Relaxed structures from a DFT study of these cases:
- cleavage on the (100) plane of HfN (Fm-3m)
- the (100) surface of HfN (Fm-3m); cut between atomic planes 2.26 Å apart, with Hf and N outermost on both sides

They can include metastable forms, forms that only their symmetry keeps from distorting, and reference structures, such as a clean host or a free molecule. Many lattices were held, and may come from another functional. Learned potentials proposed many of the starting structures, and made any amorphous part.

The crystal (HfN), relaxed in r2SCAN with the lattice free:
{"group": "Fm-3m", "cell": {"a": 4.523}, "sites": [["Hf", "4a", 0, 0, 0], ["N", "4b", 0, 0, 0.5]]}

A slab (7 Hf and 7 N atoms), relaxed in r2SCAN with the first 2 atoms held:
14
Lattice="3.198 0 0 0 3.198 0 0 0 26.1" pbc="T T F"
N 0 0 13.034
Hf 1.599 1.599 13.034
N 1.599 1.599 6.186
Hf 0 0 6.37
N 0 0 8.496
Hf 1.599 1.599 8.535
Hf 0 0 10.749
N 1.599 1.599 10.801
Hf 0 0 15.319
N 1.599 1.599 15.267
Hf 1.599 1.599 17.533
N 0 0 17.572
Hf 0 0 19.698
N 1.599 1.599 19.882

The crystal (HfN), relaxed in PBEsol with the lattice free:
{"group": "Fm-3m", "cell": {"a": 4.504}, "sites": [["Hf", "4a", 0, 0, 0], ["N", "4b", 0, 0, 0.5]]}

The crystal (HfN), relaxed in RPBE with the lattice free:
{"group": "Fm-3m", "cell": {"a": 4.573}, "sites": [["Hf", "4a", 0, 0, 0], ["N", "4b", 0, 0, 0.5]]}
